Relaxed structures: Pm-3m LaB6(111) on Fm-3m Au(111)

1 cell of LaB6(111) on 4 of Au(111), with [1-10] along [10-1]; the film is strained by −0.9% and −0.9% in the plane and +0.5% along its normal. The learned potential PET-MAD placed the film on the substrate, for up to three pairs of terminations. DFT then relaxed up to 6 Å on each side of the interface, with the rest of the substrate held and the rest of the film rigid, and the same atoms of each slab alone.

The strained slab of Pm-3m LaB6(111) alone (30 B and 5 La atoms), relaxed in r2SCAN+rVV10:
35
Lattice="5.8147 0 0 -2.9074 5.0357 0 0 0 24" pbc="T T F"
B 4.374 0.088 6.815
B 0.66 3.729 6.815
B 2.271 3.727 6.814
La 1.461 0.839 7.269
B 4.374 1.513 7.612
B -0.575 3.017 7.612
B 3.506 3.014 7.61
B -0.568 2.013 9.074
B 3.497 2.008 9.074
B -1.446 3.526 9.074
La 1.461 4.196 9.634
B 0.587 1.348 10.069
B 2.343 1.342 10.069
B -1.449 4.859 10.069
B 0.579 0.34 11.51
B 2.332 0.326 11.509
B 1.468 1.852 11.51
La -1.448 2.519 12.012
B 1.48 3.201 12.485
B 0.584 4.678 12.488
B 2.313 4.712 12.487
B 4.361 0.17 13.939
B 0.586 3.69 13.94
B 2.333 3.696 13.941
La 1.461 0.835 14.383
B 4.364 1.52 14.922
B -0.583 3.015 14.923
B 3.502 3.021 14.925
B -0.591 2.022 16.403
B 3.51 2.025 16.404
B -1.446 3.504 16.409
La 1.453 4.194 16.741
B 0.656 1.3 17.154
B 2.265 1.303 17.16
B -1.444 4.947 17.158
